Relaxed structures from a DFT study of a free-standing 1.13 nm thick (110) film of CuAl2 (I4/mcm); 11 atomic layers, both faces Al-terminated and cut 0.77 Å above the next Cu layer

They can include metastable forms, forms that only their symmetry keeps from distorting, and reference structures, such as a clean host or a free molecule. Many lattices were held, and may come from another functional.

A film (10 Al and 6 Cu atoms), relaxed in PBEsol:
16
Lattice="4.7938 0 0 2.3969 4.2391 0 0 0 25" pbc="T T F"
Al 4.794 2.12 7.821
Cu 1.198 0 8.311
Cu 3.595 0 8.311
Al 2.397 2.12 8.987
Al 4.794 0.755 10.411
Al 4.794 3.484 10.411
Al 2.397 2.12 11.713
Cu 1.198 0 12.5
Cu 3.595 0 12.5
Al 4.794 2.12 13.287
Al 2.397 0.755 14.589
Al 2.397 3.484 14.589
Al 4.794 2.12 16.013
Cu 1.198 0 16.689
Cu 3.595 0 16.689
Al 2.397 2.12 17.179

A film (10 Al and 6 Cu atoms), relaxed in r2SCAN:
16
Lattice="4.7938 0 0 2.3969 4.2391 0 0 0 25" pbc="T T F"
Al 4.794 2.12 7.824
Cu 1.198 0 8.307
Cu 3.595 0 8.307
Al 2.397 2.12 8.989
Al 4.794 0.754 10.409
Al 4.794 3.485 10.409
Al 2.397 2.12 11.719
Cu 1.198 0 12.5
Cu 3.595 0 12.5
Al 4.794 2.12 13.281
Al 2.397 0.754 14.591
Al 2.397 3.485 14.591
Al 4.794 2.12 16.011
Cu 1.198 0 16.693
Cu 3.595 0 16.693
Al 2.397 2.12 17.176
